Relaxed structures from a DFT study of cyclo[CH2CH2CH2CH2CH] adsorbed on Co(0001)

They can include metastable forms and reference structures, such as a clean host or a free molecule. Learned potentials proposed many of the starting structures, and made any amorphous part.

A slab (C5Co64H9, net moment 103.7 μB), relaxed in rev-vdW-DF2 with the first 32 atoms held:
78
Lattice="9.913 0 0 -4.9565 8.5849 0 0 0 25" pbc="T T F"
Co 0 1.431 6
Co 2.478 1.431 6
Co 4.957 1.431 6
Co 7.435 1.431 6
Co -1.239 3.577 6
Co 1.239 3.577 6
Co 3.717 3.577 6
Co 6.196 3.577 6
Co -2.478 5.723 6
Co 0 5.723 6
Co 2.478 5.723 6
Co 4.957 5.723 6
Co -3.717 7.87 6
Co -1.239 7.87 6
Co 1.239 7.87 6
Co 3.717 7.87 6
Co 1.239 0.715 8.001
Co 3.717 0.715 8.001
Co 6.196 0.715 8.001
Co 8.674 0.715 8.001
Co 0 2.862 8.001
Co 2.478 2.862 8.001
Co 4.957 2.862 8.001
Co 7.435 2.862 8.001
Co -1.239 5.008 8.001
Co 1.239 5.008 8.001
Co 3.717 5.008 8.001
Co 6.196 5.008 8.001
Co -2.478 7.154 8.001
Co 0 7.154 8.001
Co 2.478 7.154 8.001
Co 4.957 7.154 8.001
Co 0.011 1.422 10.028
Co 2.488 1.436 10.04
Co 4.965 1.42 10.026
Co 7.444 1.425 10.033
Co -1.23 3.573 10.024
Co 6.207 3.571 10.021
Co -2.468 5.723 10.031
Co 0.021 5.715 10.047
Co 4.951 5.713 10.05
Co -3.708 7.866 10.036
Co -1.233 7.865 10.036
Co 1.249 7.861 10.029
Co 3.724 7.863 10.028
Co 1.253 3.578 10.061
Co 3.721 3.583 10.07
Co 2.492 5.701 10.085
Co 5.004 2.825 11.945
Co 6.225 5.005 11.95
Co 1.244 0.712 11.972
Co 3.727 0.71 11.972
Co 6.206 0.71 11.975
Co 8.682 0.711 11.974
Co -0.029 2.833 11.951
Co 2.482 2.853 12.03
Co 7.443 2.857 11.972
Co -1.247 5.004 11.957
Co -2.472 7.155 11.98
Co -0.002 7.168 11.961
Co 2.489 7.193 11.964
Co 4.971 7.168 11.963
Co 1.229 5.005 12.059
Co 3.737 5.005 12.118
C 2.573 4.149 13.723
H 0.584 5.305 13.812
H 4.528 5.314 13.756
H 2.468 3.027 13.884
C 3.873 4.614 14.407
C 1.421 4.876 14.456
H 4.543 3.773 14.636
H 2.22 6.885 14.573
H 0.884 4.162 15.105
C 2.086 6.012 15.241
C 3.449 5.443 15.632
H 4.183 6.218 15.896
H 1.484 6.344 16.099
H 3.348 4.764 16.495

A slab (C5Co64H9, net moment 103.9 μB), relaxed in rev-vdW-DF2 with the first 32 atoms held:
78
Lattice="9.913 0 0 -4.9565 8.5849 0 0 0 25" pbc="T T F"
Co 0 1.431 6
Co 2.478 1.431 6
Co 4.957 1.431 6
Co 7.435 1.431 6
Co -1.239 3.577 6
Co 1.239 3.577 6
Co 3.717 3.577 6
Co 6.196 3.577 6
Co -2.478 5.723 6
Co 0 5.723 6
Co 2.478 5.723 6
Co 4.957 5.723 6
Co -3.717 7.87 6
Co -1.239 7.87 6
Co 1.239 7.87 6
Co 3.717 7.87 6
Co 1.239 0.715 8.001
Co 3.717 0.715 8.001
Co 6.196 0.715 8.001
Co 8.674 0.715 8.001
Co 0 2.862 8.001
Co 2.478 2.862 8.001
Co 4.957 2.862 8.001
Co 7.435 2.862 8.001
Co -1.239 5.008 8.001
Co 1.239 5.008 8.001
Co 3.717 5.008 8.001
Co 6.196 5.008 8.001
Co -2.478 7.154 8.001
Co 0 7.154 8.001
Co 2.478 7.154 8.001
Co 4.957 7.154 8.001
Co 0.008 1.44 10.041
Co 2.486 1.441 10.05
Co 4.97 1.426 10.025
Co 7.444 1.426 10.034
Co -1.222 3.567 10.043
Co 6.207 3.574 10.036
Co -2.472 5.719 10.032
Co 0.017 5.71 10.044
Co 4.964 5.717 10.03
Co -3.709 7.863 10.028
Co -1.232 7.862 10.031
Co 1.249 7.868 10.025
Co 3.729 7.866 10.034
Co 1.258 3.574 10.087
Co 3.713 3.564 10.058
Co 2.476 5.71 10.052
Co 1.24 0.668 11.945
Co 3.737 0.695 11.95
Co 6.206 0.712 11.974
Co 8.678 0.71 11.971
Co -0.007 2.852 12.036
Co 4.984 2.856 11.962
Co 7.441 2.856 11.974
Co -1.27 5.022 11.955
Co 3.756 5.023 11.962
Co 6.2 5.003 11.979
Co 4.961 7.15 11.976
Co -2.47 7.151 11.976
Co 0.003 7.163 11.955
Co 2.493 7.168 11.956
Co 2.493 2.851 12.117
Co 1.236 5.017 12.066
C 1.176 3.442 13.734
H 3.171 2.343 13.757
H 1.157 5.743 13.812
H 0.158 2.966 13.903
C 2.242 2.561 14.415
C 1.224 4.808 14.461
H 3.361 5.14 14.547
H 1.857 1.561 14.66
H 0.345 4.909 15.121
C 2.549 4.818 15.227
C 2.756 3.357 15.626
H 3.8 3.12 15.879
H 2.542 5.513 16.08
H 2.131 3.107 16.5

A slab (C5Co64H9, net moment 103.9 μB), relaxed in rev-vdW-DF2 with the first 32 atoms held:
78
Lattice="9.913 0 0 -4.9565 8.5849 0 0 0 25" pbc="T T F"
Co 0 1.431 6
Co 2.478 1.431 6
Co 4.957 1.431 6
Co 7.435 1.431 6
Co -1.239 3.577 6
Co 1.239 3.577 6
Co 3.717 3.577 6
Co 6.196 3.577 6
Co -2.478 5.723 6
Co 0 5.723 6
Co 2.478 5.723 6
Co 4.957 5.723 6
Co -3.717 7.87 6
Co -1.239 7.87 6
Co 1.239 7.87 6
Co 3.717 7.87 6
Co 1.239 0.715 8.001
Co 3.717 0.715 8.001
Co 6.196 0.715 8.001
Co 8.674 0.715 8.001
Co 0 2.862 8.001
Co 2.478 2.862 8.001
Co 4.957 2.862 8.001
Co 7.435 2.862 8.001
Co -1.239 5.008 8.001
Co 1.239 5.008 8.001
Co 3.717 5.008 8.001
Co 6.196 5.008 8.001
Co -2.478 7.154 8.001
Co 0 7.154 8.001
Co 2.478 7.154 8.001
Co 4.957 7.154 8.001
Co 0.01 1.427 10.036
Co 2.485 1.425 10.03
Co 4.963 1.425 10.031
Co 7.446 1.43 10.025
Co -1.231 3.572 10.034
Co 1.247 3.585 10.042
Co 3.724 3.583 10.044
Co 6.207 3.572 10.026
Co -2.467 5.721 10.034
Co 0.017 5.712 10.041
Co -3.711 7.865 10.03
Co -1.234 7.867 10.03
Co 2.493 5.727 10.086
Co 4.954 5.713 10.052
Co 1.259 7.856 10.05
Co 3.711 7.855 10.059
Co 6.194 0.73 11.949
Co -0.037 7.168 11.947
Co 1.243 0.712 11.978
Co 3.724 0.714 11.977
Co 8.689 0.728 11.961
Co 2.48 2.819 11.952
Co 4.972 2.848 11.955
Co 0.003 2.858 11.973
Co 7.444 2.859 11.974
Co -1.236 5.002 11.972
Co 1.231 4.998 12.035
Co 6.221 5.001 11.958
Co -2.475 7.149 11.977
Co 4.994 7.169 11.964
Co 3.729 4.992 12.064
Co 2.48 7.162 12.119
C 2.331 5.721 13.733
H 4.319 4.559 13.81
H 2.371 7.996 13.771
H 1.411 5.074 13.899
C 2.095 7.08 14.421
C 3.538 5.079 14.459
H 4.884 6.771 14.555
H 1.035 7.242 14.663
H 3.186 4.264 15.115
C 4.203 6.22 15.234
C 3.036 7.121 15.638
H 3.346 8.142 15.902
H 4.803 5.864 16.083
H 2.506 6.693 16.506

A slab (C5Co64H9, net moment 103.6 μB), relaxed in rev-vdW-DF2 with the first 32 atoms held:
78
Lattice="9.913 0 0 -4.9565 8.5849 0 0 0 25" pbc="T T F"
Co 0 1.431 6
Co 2.478 1.431 6
Co 4.957 1.431 6
Co 7.435 1.431 6
Co -1.239 3.577 6
Co 1.239 3.577 6
Co 3.717 3.577 6
Co 6.196 3.577 6
Co -2.478 5.723 6
Co 0 5.723 6
Co 2.478 5.723 6
Co 4.957 5.723 6
Co -3.717 7.87 6
Co -1.239 7.87 6
Co 1.239 7.87 6
Co 3.717 7.87 6
Co 1.239 0.715 8.001
Co 3.717 0.715 8.001
Co 6.196 0.715 8.001
Co 8.674 0.715 8.001
Co 0 2.862 8.001
Co 2.478 2.862 8.001
Co 4.957 2.862 8.001
Co 7.435 2.862 8.001
Co -1.239 5.008 8.001
Co 1.239 5.008 8.001
Co 3.717 5.008 8.001
Co 6.196 5.008 8.001
Co -2.478 7.154 8.001
Co 0 7.154 8.001
Co 2.478 7.154 8.001
Co 4.957 7.154 8.001
Co 0.008 1.422 10.032
Co 2.488 1.426 10.037
Co 4.966 1.425 10.034
Co 7.442 1.435 10.037
Co 1.25 3.574 10.034
Co 3.727 3.574 10.033
Co -2.465 5.715 10.048
Co -0.002 5.715 10.047
Co 2.484 5.721 10.037
Co 4.964 5.719 10.039
Co -3.709 7.862 10.035
Co -1.229 7.866 10.037
Co 1.247 7.864 10.04
Co 3.723 7.865 10.038
Co -1.24 3.572 10.063
Co 6.216 3.566 10.051
Co 1.253 0.706 11.975
Co 3.728 0.711 11.979
Co 6.21 0.726 11.974
Co 8.676 0.711 11.968
Co 0.036 2.836 11.969
Co 4.958 2.849 11.966
Co 2.493 2.856 11.977
Co -1.236 4.993 12.031
Co 1.257 5.007 11.973
Co 3.709 5.005 11.975
Co 6.169 5.018 11.973
Co -2.472 7.168 11.969
Co 0.006 7.153 11.981
Co 2.479 7.156 11.983
Co 4.956 7.162 11.978
Co 7.453 2.893 12.076
C -1.97 3.882 13.807
H -1.347 4.859 13.813
H 6.142 5.107 14.309
H -0.104 2.856 14.438
H 8.316 1.941 14.725
C -1.163 2.954 14.744
H 6.042 3.383 14.742
C 6.728 4.245 14.688
C -2.553 4.531 16.065
H -2.234 5.584 16.107
C -1.32 3.588 16.153
H -0.416 4.154 16.421
H -1.454 2.81 16.917
H 6.647 4.372 16.885

A slab (C5Co64H9, net moment 103.6 μB), relaxed in rev-vdW-DF2 with the first 32 atoms held:
78
Lattice="9.913 0 0 -4.9565 8.5849 0 0 0 25" pbc="T T F"
Co 0 1.431 6
Co 2.478 1.431 6
Co 4.957 1.431 6
Co 7.435 1.431 6
Co -1.239 3.577 6
Co 1.239 3.577 6
Co 3.717 3.577 6
Co 6.196 3.577 6
Co -2.478 5.723 6
Co 0 5.723 6
Co 2.478 5.723 6
Co 4.957 5.723 6
Co -3.717 7.87 6
Co -1.239 7.87 6
Co 1.239 7.87 6
Co 3.717 7.87 6
Co 1.239 0.715 8.001
Co 3.717 0.715 8.001
Co 6.196 0.715 8.001
Co 8.674 0.715 8.001
Co 0 2.862 8.001
Co 2.478 2.862 8.001
Co 4.957 2.862 8.001
Co 7.435 2.862 8.001
Co -1.239 5.008 8.001
Co 1.239 5.008 8.001
Co 3.717 5.008 8.001
Co 6.196 5.008 8.001
Co -2.478 7.154 8.001
Co 0 7.154 8.001
Co 2.478 7.154 8.001
Co 4.957 7.154 8.001
Co 0.005 1.419 10.036
Co 2.481 1.426 10.032
Co 4.966 1.427 10.025
Co 7.443 1.423 10.035
Co -1.233 3.578 10.042
Co 1.246 3.571 10.03
Co 3.724 3.573 10.036
Co 6.204 3.573 10.032
Co 2.486 5.72 10.033
Co 4.962 5.72 10.036
Co -3.703 7.857 10.049
Co 1.239 7.857 10.035
Co 3.725 7.863 10.04
Co -2.468 5.723 10.057
Co 0.003 5.727 10.062
Co -1.227 7.855 10.061
Co 1.239 0.719 11.977
Co 6.197 0.705 11.96
Co 8.675 0.705 11.983
Co 3.726 0.752 11.955
Co 0.014 2.838 11.964
Co 7.43 2.841 11.969
Co 2.483 2.862 11.976
Co 4.963 2.862 11.973
Co -1.23 4.976 12.007
Co 1.27 4.997 11.967
Co 3.723 5.005 11.979
Co 6.176 4.992 11.964
Co 4.957 7.149 11.981
Co -2.463 7.167 12.036
Co 2.47 7.15 11.975
Co -0.033 7.134 12.07
C -1.166 6.848 13.797
H -2.278 7.145 13.82
H -1.196 4.557 13.914
H 4.757 0.194 14.415
H 1.076 4.982 14.508
C -1.043 5.491 14.525
H 1.627 7.221 14.709
C -0.47 7.789 14.818
C 0.354 5.498 15.169
H -1.842 5.426 15.289
C 0.741 6.992 15.326
H -1.183 7.966 15.649
H 0.355 4.952 16.123
H 0.989 7.254 16.365
